Relaxed structures from a DFT study of an O vacancy near the interface of amorphous HfO2 on amorphous InGaZnO4

They can include metastable forms and reference structures, such as a clean host or a free molecule. Learned potentials proposed many of the starting structures, and made any amorphous part.

A periodic cell (Ga20Hf40In20O159Zn20), relaxed in r2SCAN:
259
Lattice="11 0 0 0 11 0 0 0 26.3517" pbc="T T T"
O 7.887 1.065 0.07
O 6.044 8.402 0.116
In 1.708 9.319 0.245
O 4.372 5.704 0.433
O 5.184 0.091 0.483
Ga 0.853 4.324 0.716
O 3.427 8.274 0.667
In 9.567 2.117 0.921
O 10.377 5.596 0.887
Zn 5.228 2.03 1.003
O 0.182 7.97 1.14
O 7.625 9.788 1.541
Zn 6.947 7.46 1.581
O 7.167 5.404 1.679
In 4.848 9.564 1.828
In 1.888 1.038 1.915
In 9.682 9.547 1.887
O 0.739 10.291 1.886
O 0.718 2.81 1.978
O 1.827 5.342 1.996
Zn 7.254 0.598 2.088
O 3.649 2.163 2.217
Ga 8.982 5.492 2.216
In 3.618 6.599 2.179
O 8.753 7.441 2.303
O 6.592 2.415 2.385
Ga 0.633 6.755 2.475
O 9.213 3.649 2.638
O 9.242 0.854 2.696
O 5.333 7.735 2.788
O 3.206 10.455 2.844
Zn 2.962 3.791 2.917
Zn 6.187 4.213 2.93
O 1.98 7.811 3.119
O 5.843 10.847 3.432
O 4.506 4.911 3.499
O 10.436 5.915 3.637
Ga 1.643 9.605 3.574
Zn 4.245 0.951 3.727
In 0.085 3.827 3.791
Zn 8.142 2.431 3.854
O 10.276 9.275 3.973
O 1.203 0.589 4.149
O 7.606 5.943 4.506
In 9.045 7.571 4.496
In 10.176 0.35 4.648
O 1.976 3.978 4.589
In 5.728 7.134 4.755
Ga 6.795 10.349 4.901
O 6.774 3.233 5.048
O 3.621 6.812 5.027
O 7.225 8.61 5.013
O 10.18 2.613 5.202
O 8.156 0.626 5.278
O 3.731 1.729 5.414
O 2.039 9.393 5.431
In 3.602 4.794 5.598
Ga 7.244 4.785 5.897
In 2.028 0.604 6.122
Zn 5.422 2.144 6.093
Ga 2.991 8.018 6.213
O 5.619 5.57 6.343
O 5.933 0.068 6.386
O 9.874 7.485 6.425
Zn 0.351 8.732 6.581
O 10.98 10.66 6.612
O 4.739 8.46 6.781
Ga 10.623 3.073 6.942
Ga 7.718 0.978 7.116
O 0.068 4.785 7.411
O 8.337 4.888 7.381
O 1.744 7.504 7.463
O 0.988 1.932 7.592
O 3.224 4.538 7.618
Ga 9.747 6.11 7.597
Ga 4.825 10.127 7.556
O 6.464 2.262 7.721
Zn 5.581 6.945 7.745
O 3.059 10.65 7.739
O 9.194 2.167 7.772
O 8.452 10.612 8.107
Zn 1.69 5.655 8.166
In 10.387 0.43 8.476
O 7.235 7.246 8.685
In 7.81 3.493 8.943
O 5.75 10.414 9.091
Zn 2.028 2.251 9.156
Ga 4.173 4.546 9.293
O 4.534 6.443 9.283
O 10.348 6.732 9.283
In 7.6 9.166 9.274
Ga 2.183 9.897 9.278
Zn 5.514 1.412 9.452
O 3.935 2.675 9.532
Ga 0.066 8.501 9.913
O 6.102 4.466 10.042
O 3.611 8.918 9.986
O 2.419 5.403 10.131
O 2.121 0.446 10.26
O 7.202 1.972 10.281
O 10.112 0.947 10.431
O 9.12 4.015 10.512
In 6.359 6.581 10.572
Ga 3.175 7.161 10.576
O 9.362 9.047 10.55
Ga 9.719 5.754 10.74
O 1.372 2.758 10.947
Ga 4.92 9.858 11.05
O 1.4 7.856 11.106
O 6.502 8.767 11.079
O 5.072 0.693 11.316
In 8.313 0.643 11.362
Zn 0.669 0.603 11.591
In 3.384 1.829 11.564
O 8.242 6.444 11.585
Zn 6.712 3.31 11.72
Ga 1.731 4.409 11.658
O 0.029 5.217 11.915
O 4.571 6.75 11.9
O 3.533 3.914 12.131
In 9.861 3.248 12.402
In 8.652 8.437 12.51
O 0.286 9.944 12.581
O 4.261 9.432 12.754
O 7.925 2.167 12.88
Ga 4.478 5.229 12.901
Ga 1.065 8.313 12.961
O 8.116 10.49 13.021
O 10.767 1.573 13.19
O 6.209 4.536 13.153
O 2.626 0.994 13.31
O 10.413 7.472 13.39
Zn 5.556 8.267 13.445
O 2.039 6.676 13.46
O 1.215 3.912 13.591
Zn 7.796 5.799 13.706
O 7.257 7.629 13.797
Zn 10.259 10.722 13.948
O 9.406 4.593 13.978
Hf 0.246 5.712 14.133
Zn 3.297 10.306 14.134
Hf 1.429 2.113 14.458
Hf 7.431 0.972 14.623
O 4.271 5.498 14.731
O 1.87 8.849 14.734
O 5.662 2.254 15.059
Hf 3.01 7.127 15.269
O 4.736 8.206 15.29
Hf 5.699 4.232 15.394
O 8.969 10.883 15.398
O 0.674 0.313 15.516
O 8.431 2.358 15.717
O 7.365 5.212 15.673
O 6.102 10.831 15.718
O 2.881 2.599 15.84
O 1.665 5.645 15.84
O 0.093 2.796 15.922
O 10.214 6.01 15.913
O 3.369 10.721 16.044
Hf 9.204 4.264 16.191
Hf 4.529 1.26 16.514
Hf 10.01 1.155 16.574
Hf 1.321 9.732 16.701
Hf 5.843 9.036 16.755
O 7.525 8.057 16.913
O 2.416 7.854 17.134
O 10.817 8.26 17.127
O 5.401 4.27 17.33
Hf 0.61 6.411 17.445
Hf 1.773 3.352 17.47
O 10.895 4.335 17.652
O 10.481 10.601 17.826
O 5.094 7.398 17.892
O 5.853 1.463 18.034
O 8.317 4.614 17.958
Hf 6.75 6.1 18.136
Hf 9.047 8.755 18.127
O 9.334 1.985 18.296
O 3.475 2.28 18.259
O 2.262 10.266 18.34
O 5.11 9.911 18.517
O 1.032 1.975 18.646
O 2.122 5.138 18.558
O 7.965 10.402 18.561
Hf 3.551 8.494 19
Hf 5.22 3.211 19.146
O 8.119 7.181 19.185
Hf 9.83 3.786 19.302
O 10.592 6.12 19.317
Hf 9.664 0.426 19.638
Hf 6.309 0.243 19.739
Hf 2.557 0.841 19.674
O 5.843 5.288 19.69
O 1.667 7.767 19.68
O 9.979 8.906 19.975
O 6.843 2.5 20.162
O 4.557 1.266 20.37
Hf 1.389 5.759 20.372
O 8.637 4.784 20.542
O 0.506 0.161 20.606
O 4.267 7.589 20.647
O 2.991 9.919 20.61
O 0.429 4.028 20.728
O 9.692 2.205 20.753
O 4.165 3.824 20.785
O 8.106 0.166 20.924
Hf 9.259 6.703 20.901
Hf 0.798 9.115 21.028
O 2.266 1.986 21.384
O 5.979 9.918 21.441
Hf 4.676 5.715 21.579
Hf 7.536 3.538 21.73
O 0.163 7.018 21.75
Hf 0.376 2.235 21.873
O 7.896 7.825 21.857
O 2.553 5.93 21.986
Hf 4.178 9.221 22.248
Hf 4.123 2.326 22.316
O 6.511 5.2 22.282
Hf 7.891 9.773 22.392
O 2.075 8.684 22.603
O 10.06 9.543 22.573
O 4.029 0.222 22.842
O 6.163 2.418 22.88
O 8.954 5.644 22.866
O 5.079 7.384 23.086
O 8.732 2.877 23.232
O 4.146 4.278 23.207
Hf 1.526 6.955 23.446
O 0.599 0.806 23.455
O 0.412 3.391 23.524
Hf 7.246 6.721 23.562
O 8.508 0.119 24.017
O 7.241 8.766 24.119
O 3.25 2.113 24.299
Hf 9.686 4.415 24.331
Hf 10.391 10.405 24.37
O 3.96 9.265 24.507
O 6.116 0.31 24.583
Hf 7.329 1.984 24.563
O 0.091 6.015 24.603
O 2.946 6.333 24.703
Hf 4.121 0.238 24.872
O 5.882 5.841 24.882
O 0.606 8.624 24.891
Hf 1.192 2.053 25.002
Hf 3.981 4.341 25.171
O 8.477 6.374 25.265
Hf 4.574 7.418 25.305
O 8.205 3.627 25.556
O 5.546 3.071 25.743
Hf 7.267 10.023 25.797
O 10.803 0.782 25.933
O 10.716 3.325 25.925
Hf 10.146 7.271 25.865
O 9.293 9.252 25.91
O 2.241 3.68 26.012
O 2.382 0.378 26.131
Zn 6.809 4.798 26.239

A periodic cell (Ga20Hf40In20O159Zn20, charge +1, net moment 1 μB), relaxed in r2SCAN:
259
Lattice="11 0 0 0 11 0 0 0 26.3517" pbc="T T T"
O 7.897 1.075 0.054
O 6.04 8.439 0.105
In 1.694 9.364 0.246
O 4.382 5.729 0.382
O 5.174 0.148 0.476
O 3.423 8.32 0.625
Ga 0.878 4.338 0.716
O 10.401 5.621 0.839
In 9.58 2.146 0.886
Zn 5.214 2.082 0.996
O 0.165 7.999 1.159
O 7.63 9.81 1.537
O 7.186 5.459 1.606
Zn 6.914 7.487 1.582
In 4.863 9.608 1.811
In 1.912 1.088 1.923
In 9.678 9.55 1.917
O 0.742 10.316 1.913
O 0.698 2.818 1.954
O 1.816 5.358 2.027
Zn 7.251 0.645 2.055
Ga 9.001 5.517 2.128
In 3.603 6.636 2.078
O 3.665 2.233 2.251
O 6.599 2.49 2.35
O 8.727 7.459 2.302
Ga 0.643 6.799 2.503
O 9.219 3.688 2.575
O 9.237 0.887 2.655
O 5.277 7.777 2.784
Zn 6.191 4.298 2.855
O 3.245 10.504 2.852
Zn 3.059 3.881 3.001
O 2.02 7.847 3.106
O 5.866 10.905 3.401
O 4.565 5.085 3.459
Ga 1.708 9.647 3.55
O 10.412 5.944 3.613
Zn 4.276 1.013 3.744
In 0.089 3.877 3.746
Zn 8.131 2.511 3.79
O 1.241 0.589 4.13
O 10.184 9.279 4.072
O 7.449 5.875 4.508
In 8.878 7.514 4.469
In 10.181 0.457 4.569
O 1.969 3.899 4.604
In 5.527 6.973 4.708
Ga 6.811 10.298 4.841
O 7.069 8.523 4.99
O 10.152 2.644 5.127
O 6.807 3.154 5.075
O 3.407 6.636 5.196
O 8.183 0.547 5.268
O 1.909 9.326 5.442
O 3.721 1.779 5.455
In 3.428 4.653 5.847
Ga 7.143 4.73 5.923
In 2.004 0.646 6.122
Zn 5.466 2.098 6.071
Zn 0.002 8.948 6.115
Ga 2.877 7.981 6.238
O 5.954 0.054 6.316
O 5.48 5.428 6.439
O 9.811 7.488 6.373
O 10.953 10.828 6.554
O 4.661 8.415 6.735
Ga 10.627 3.123 6.852
Ga 7.805 0.965 7.074
O 0.104 4.853 7.177
O 8.278 4.883 7.372
Ga 4.88 10.103 7.441
Ga 9.709 6.083 7.533
O 1.01 2.015 7.58
O 6.507 2.196 7.716
O 9.232 2.225 7.749
Zn 5.539 6.937 7.731
O 3.118 10.652 7.696
O 1.91 7.749 7.827
O 2.936 4.507 7.891
O 8.522 10.681 8.196
In 10.466 0.561 8.516
Zn 1.392 5.82 8.505
O 7.206 7.253 8.662
Zn 2.212 2.782 8.824
Ga 2.331 9.335 8.76
In 7.806 3.468 8.928
O 5.743 10.325 9.029
O 10.429 6.438 9.212
In 7.607 9.168 9.227
O 4.502 6.47 9.326
Zn 5.568 1.336 9.359
Ga 4.213 4.603 9.384
O 0.82 10.137 9.395
O 4.045 2.689 9.524
O 3.565 8.886 10.042
O 6.096 4.497 10.07
O 7.179 1.946 10.288
O 2.399 5.404 10.308
O 10.133 1.058 10.536
O 8.944 4 10.629
In 6.378 6.6 10.564
Ga 9.714 5.708 10.724
Ga 3.15 7.149 10.706
Ga 0.07 9.144 10.737
O 9.245 9.149 10.673
O 1.594 2.582 10.799
Ga 4.912 9.798 11.014
O 6.503 8.758 11.082
O 5.021 0.624 11.201
O 1.381 7.894 11.205
In 8.291 0.583 11.329
In 3.551 1.936 11.56
O 8.264 6.468 11.585
Zn 0.707 0.93 11.69
Zn 6.756 3.348 11.688
Ga 1.702 4.286 11.717
O 10.99 5.085 11.921
O 4.585 6.761 11.961
O 3.55 3.911 12.195
In 9.681 3.221 12.481
O 0.334 9.971 12.45
In 8.538 8.395 12.57
O 4.236 9.444 12.732
O 7.829 2.103 12.898
Ga 4.508 5.23 12.945
O 2.459 0.963 13.079
Ga 1.111 8.27 13.077
O 8.185 10.478 13.06
O 6.225 4.519 13.178
O 10.693 1.615 13.279
O 10.427 7.476 13.4
O 2.047 6.614 13.503
Zn 5.472 8.231 13.457
O 1.233 3.846 13.589
Zn 7.765 5.783 13.762
O 7.171 7.59 13.849
Zn 10.177 10.74 13.874
O 9.374 4.598 14.019
Hf 0.243 5.665 14.143
Zn 3.275 10.326 14.086
Hf 1.449 2.057 14.504
Hf 7.406 0.961 14.657
O 1.876 8.837 14.724
O 4.289 5.488 14.772
O 5.644 2.235 15.081
Hf 3.014 7.087 15.31
O 4.695 8.218 15.3
O 0.623 0.262 15.431
Hf 5.705 4.211 15.43
O 8.933 10.869 15.43
O 8.425 2.368 15.712
O 7.357 5.216 15.724
O 6.056 10.808 15.711
O 2.902 2.605 15.813
O 0.124 2.775 15.925
O 1.66 5.592 15.86
O 10.217 6 15.909
O 3.277 10.793 15.952
Hf 9.198 4.26 16.227
Hf 4.527 1.238 16.532
Hf 10 1.146 16.56
Hf 1.303 9.739 16.701
Hf 5.861 9.006 16.755
O 7.535 8.016 16.912
O 2.394 7.851 17.128
O 10.808 8.257 17.109
O 5.388 4.274 17.347
Hf 1.787 3.375 17.464
Hf 0.601 6.411 17.455
O 10.891 4.33 17.652
O 10.531 10.613 17.797
O 5.094 7.392 17.88
O 5.879 1.471 18.023
O 8.318 4.597 17.983
Hf 6.769 6.097 18.137
Hf 9.049 8.745 18.125
O 3.487 2.276 18.235
O 9.345 1.968 18.285
O 2.29 10.29 18.3
O 5.108 9.928 18.466
O 7.975 10.396 18.524
O 2.124 5.15 18.554
O 1.047 2.015 18.658
Hf 3.558 8.504 18.996
Hf 5.231 3.21 19.152
O 8.135 7.181 19.192
Hf 9.853 3.754 19.312
O 10.6 6.141 19.308
Hf 9.698 0.4 19.632
Hf 6.333 0.256 19.722
Hf 2.57 0.853 19.667
O 5.862 5.29 19.693
O 1.675 7.784 19.668
O 9.995 8.982 19.947
O 6.859 2.502 20.16
O 4.573 1.28 20.349
Hf 1.397 5.773 20.372
O 8.662 4.766 20.539
O 0.549 0.169 20.589
O 4.281 7.601 20.629
O 3.014 9.932 20.584
O 9.731 2.177 20.742
O 0.435 4.045 20.728
O 4.17 3.837 20.773
O 8.122 0.168 20.894
Hf 9.269 6.681 20.91
Hf 0.809 9.13 21.023
O 2.287 2.002 21.372
O 5.995 9.932 21.416
Hf 4.688 5.731 21.568
Hf 7.532 3.556 21.73
O 0.172 7.038 21.733
O 7.924 7.842 21.842
Hf 0.401 2.24 21.87
O 2.564 5.952 21.974
Hf 4.194 9.249 22.236
Hf 4.135 2.342 22.308
O 6.525 5.224 22.272
Hf 7.907 9.788 22.376
O 2.09 8.709 22.588
O 10.08 9.565 22.554
O 4.049 0.247 22.827
O 8.97 5.658 22.848
O 6.171 2.431 22.875
O 5.089 7.411 23.065
O 8.742 2.899 23.216
O 4.159 4.299 23.187
O 0.624 0.821 23.445
Hf 1.542 6.981 23.435
O 0.432 3.408 23.51
Hf 7.268 6.744 23.548
O 8.523 0.14 23.995
O 7.253 8.784 24.103
O 3.266 2.134 24.288
Hf 9.713 4.428 24.319
Hf 10.404 10.427 24.358
O 3.977 9.295 24.478
O 6.13 0.319 24.573
Hf 7.343 1.993 24.553
O 0.106 6.041 24.574
O 2.962 6.358 24.68
Hf 4.136 0.261 24.866
O 5.904 5.873 24.854
O 0.622 8.649 24.886
Hf 1.211 2.072 24.996
Hf 3.992 4.362 25.149
O 8.502 6.397 25.241
Hf 4.59 7.45 25.264
O 8.239 3.63 25.551
O 5.562 3.099 25.721
Hf 10.167 7.296 25.846
Hf 7.291 10.037 25.787
O 10.816 0.797 25.915
O 10.746 3.349 25.902
O 9.304 9.271 25.893
O 2.264 3.701 26.01
O 2.393 0.412 26.137
Zn 6.829 4.807 26.188

A periodic cell (Ga20Hf40In20O159Zn20, charge +2), relaxed in r2SCAN:
259
Lattice="11 0 0 0 11 0 0 0 26.3517" pbc="T T T"
O 7.894 1.071 0.069
O 6.043 8.445 0.121
In 1.7 9.371 0.244
O 4.395 5.728 0.409
O 5.183 0.149 0.489
O 3.425 8.325 0.641
Ga 0.898 4.343 0.722
In 9.574 2.162 0.872
O 10.43 5.64 0.871
Zn 5.219 2.081 0.989
O 0.168 8.016 1.162
O 7.195 5.465 1.611
Zn 6.927 7.495 1.586
O 7.642 9.806 1.554
In 4.867 9.607 1.817
In 1.922 1.091 1.917
In 9.689 9.555 1.914
O 0.749 10.325 1.924
O 0.724 2.831 1.973
O 1.83 5.359 2.044
Zn 7.252 0.645 2.052
Ga 9.009 5.521 2.137
In 3.602 6.647 2.09
O 3.675 2.232 2.257
O 8.736 7.458 2.32
O 6.59 2.496 2.361
Ga 0.638 6.798 2.494
O 9.231 3.698 2.579
O 9.231 0.917 2.668
Zn 6.164 4.308 2.809
O 5.283 7.773 2.795
O 3.254 10.506 2.865
Zn 3.049 3.879 2.983
O 2.012 7.846 3.116
O 5.878 10.909 3.413
O 4.565 5.062 3.504
Ga 1.713 9.649 3.548
O 10.425 5.946 3.631
Zn 4.288 1.02 3.743
Zn 8.126 2.526 3.764
In 0.102 3.885 3.75
O 1.254 0.598 4.14
O 10.195 9.289 4.081
O 7.464 5.879 4.532
In 8.895 7.516 4.476
In 10.192 0.473 4.563
O 1.986 3.899 4.614
In 5.554 6.976 4.711
Ga 6.829 10.296 4.845
O 7.084 8.521 5.001
O 10.179 2.652 5.137
O 6.845 3.13 5.107
O 3.434 6.66 5.188
O 8.206 0.525 5.29
O 1.921 9.335 5.444
O 3.744 1.787 5.467
In 3.448 4.678 5.818
Ga 7.158 4.719 5.929
In 2.021 0.646 6.12
Zn 5.497 2.074 6.07
Zn 0.007 8.959 6.103
Ga 2.894 7.995 6.233
O 5.967 0.048 6.32
O 5.487 5.411 6.441
O 9.829 7.488 6.378
O 10.969 10.835 6.553
O 4.678 8.413 6.742
Ga 10.652 3.121 6.858
Ga 7.827 0.961 7.083
O 0.119 4.849 7.194
O 8.291 4.88 7.38
Ga 4.897 10.1 7.447
Ga 9.721 6.083 7.537
O 1.036 2.013 7.58
O 6.527 2.187 7.727
Zn 5.549 6.931 7.73
O 3.132 10.644 7.691
O 9.256 2.221 7.754
O 1.932 7.74 7.819
O 2.973 4.5 7.862
O 8.537 10.681 8.211
In 10.487 0.554 8.511
Zn 1.409 5.818 8.5
O 7.212 7.256 8.657
Zn 2.234 2.789 8.821
Ga 2.345 9.324 8.756
In 7.829 3.458 8.935
O 5.761 10.324 9.028
O 10.434 6.441 9.212
In 7.62 9.166 9.231
O 4.517 6.459 9.322
Zn 5.59 1.334 9.368
Ga 4.239 4.598 9.367
O 0.829 10.118 9.377
O 4.065 2.696 9.519
O 3.583 8.876 10.03
O 6.124 4.493 10.052
O 7.206 1.931 10.295
O 2.399 5.406 10.284
O 10.174 1.049 10.525
O 8.952 3.998 10.64
In 6.387 6.6 10.565
Ga 9.721 5.71 10.724
Ga 3.157 7.144 10.703
Ga 0.082 9.152 10.739
O 9.256 9.164 10.671
O 1.612 2.591 10.787
Ga 4.92 9.795 11.014
O 6.513 8.762 11.075
O 5.007 0.624 11.181
O 1.393 7.899 11.197
In 8.346 0.602 11.349
In 3.564 1.953 11.563
O 8.274 6.481 11.568
Zn 0.734 0.937 11.701
Zn 6.794 3.359 11.688
Ga 1.71 4.294 11.712
O 0 5.091 11.916
O 4.594 6.762 11.949
O 3.56 3.93 12.178
O 0.347 9.974 12.448
In 9.707 3.239 12.504
In 8.552 8.398 12.57
O 4.246 9.447 12.729
O 7.853 2.113 12.901
Ga 4.521 5.238 12.947
O 2.465 0.971 13.067
Ga 1.125 8.271 13.075
O 8.198 10.48 13.054
O 6.237 4.528 13.165
O 10.702 1.613 13.272
O 10.437 7.482 13.391
O 2.059 6.616 13.495
Zn 5.482 8.245 13.469
O 1.235 3.844 13.581
Zn 7.769 5.789 13.782
O 7.18 7.594 13.84
Zn 10.199 10.739 13.889
O 9.383 4.615 14.023
Zn 3.286 10.329 14.088
Hf 0.257 5.671 14.151
Hf 1.462 2.058 14.515
Hf 7.417 0.968 14.664
O 1.887 8.84 14.72
O 4.302 5.496 14.768
O 5.654 2.241 15.08
Hf 3.025 7.095 15.312
O 4.707 8.227 15.304
O 0.63 0.264 15.428
Hf 5.709 4.215 15.441
O 8.944 10.875 15.43
O 8.435 2.374 15.717
O 7.364 5.217 15.726
O 6.067 10.813 15.712
O 2.913 2.617 15.812
O 0.133 2.778 15.923
O 1.669 5.602 15.856
O 10.227 6.006 15.912
O 3.281 10.806 15.947
Hf 9.207 4.267 16.238
Hf 4.538 1.243 16.535
Hf 10.009 1.151 16.567
Hf 1.311 9.741 16.708
Hf 5.875 9.011 16.765
O 7.547 8.019 16.917
O 2.405 7.856 17.128
O 10.819 8.26 17.116
O 5.392 4.277 17.352
Hf 1.798 3.378 17.471
Hf 0.612 6.414 17.462
O 10.9 4.333 17.654
O 10.542 10.618 17.8
O 5.103 7.396 17.884
O 5.887 1.473 18.026
O 8.326 4.606 17.99
Hf 9.059 8.747 18.132
O 3.495 2.277 18.236
Hf 6.777 6.103 18.151
O 9.355 1.976 18.29
O 2.302 10.291 18.302
O 5.117 9.931 18.471
O 7.986 10.4 18.529
O 2.133 5.153 18.557
O 1.056 2.015 18.659
Hf 3.568 8.504 19.002
Hf 5.237 3.21 19.158
O 8.142 7.187 19.201
Hf 9.863 3.763 19.321
O 10.609 6.138 19.316
Hf 9.705 0.406 19.637
Hf 6.341 0.259 19.728
Hf 2.579 0.854 19.671
O 5.872 5.29 19.703
O 1.684 7.783 19.67
O 10.006 8.979 19.955
O 6.865 2.5 20.163
O 4.58 1.282 20.353
Hf 1.407 5.774 20.378
O 0.555 0.172 20.596
O 8.673 4.772 20.554
O 4.29 7.603 20.636
O 3.019 9.932 20.589
O 9.736 2.183 20.749
O 0.448 4.044 20.733
O 4.178 3.838 20.781
O 8.131 0.168 20.901
Hf 9.279 6.69 20.919
Hf 0.821 9.131 21.026
O 2.295 2.002 21.376
O 6.001 9.936 21.423
Hf 4.698 5.731 21.575
Hf 7.535 3.556 21.731
O 0.185 7.041 21.74
Hf 0.41 2.239 21.872
O 7.926 7.845 21.851
O 2.575 5.952 21.983
Hf 4.201 9.248 22.239
Hf 4.141 2.343 22.314
O 6.534 5.226 22.283
Hf 7.91 9.792 22.384
O 2.099 8.709 22.595
O 10.082 9.569 22.564
O 4.053 0.246 22.834
O 6.177 2.428 22.881
O 8.983 5.674 22.864
O 5.098 7.413 23.076
O 8.739 2.911 23.227
O 4.169 4.3 23.197
Hf 1.554 6.981 23.441
O 0.633 0.824 23.455
O 0.436 3.408 23.516
Hf 7.276 6.747 23.555
O 8.527 0.146 24.007
O 7.263 8.783 24.117
O 3.274 2.135 24.297
Hf 9.725 4.429 24.32
Hf 10.41 10.433 24.361
O 3.979 9.294 24.491
O 6.135 0.317 24.582
Hf 7.345 1.994 24.558
O 0.117 6.044 24.586
O 2.971 6.358 24.697
Hf 4.142 0.261 24.868
O 5.909 5.875 24.867
O 0.627 8.654 24.891
Hf 1.221 2.08 25
Hf 4.01 4.367 25.158
O 8.508 6.387 25.264
Hf 4.596 7.453 25.273
O 8.268 3.613 25.581
O 5.582 3.102 25.725
Hf 10.174 7.301 25.849
Hf 7.298 10.037 25.794
O 10.82 0.813 25.926
O 10.767 3.367 25.915
O 9.312 9.276 25.905
O 2.287 3.698 26.027
O 2.4 0.414 26.149
Zn 6.864 4.817 26.18
